Relaxed point defects in NbCuSi (P-62m)

Each is one defect in a periodic cell, named by the atoms that it adds and removes. Nearby atoms may have rearranged, and its site needn't be the most stable one. Unless it was free, the lattice is the bulk crystal's, which may come from another functional.

One interstitial O atom (Cu6Nb6OSi6), relaxed in r2SCAN with the lattice free:
19
Lattice="3.1641 5.4804 0.0001 3.1641 -5.4804 0 0 0.0001 -7.5906" pbc="T T T"
Nb 4.42 -3.2 -5.83
Nb 1.318 -2.201 -5.83
Nb 3.734 -0.014 -5.83
Si 3.157 -5.459 -5.746
O 3.157 1.849 -5.049
Si 3.157 -1.805 -3.873
Cu 2.46 -4.118 -3.784
Cu 5.509 -1.253 -3.784
Cu 1.503 -0.044 -3.784
Si 3.157 1.849 -3.387
Si 3.157 -5.459 -1.913
Nb 4.386 -3.162 -1.902
Nb 1.368 -2.191 -1.902
Nb 3.718 -0.062 -1.902
Si 3.157 1.849 -0.169
Cu 5.564 -1.32 -0.053
Cu 1.534 0.037 -0.053
Cu 5.537 1.348 -0.053
Si 3.157 -1.805 -0.026
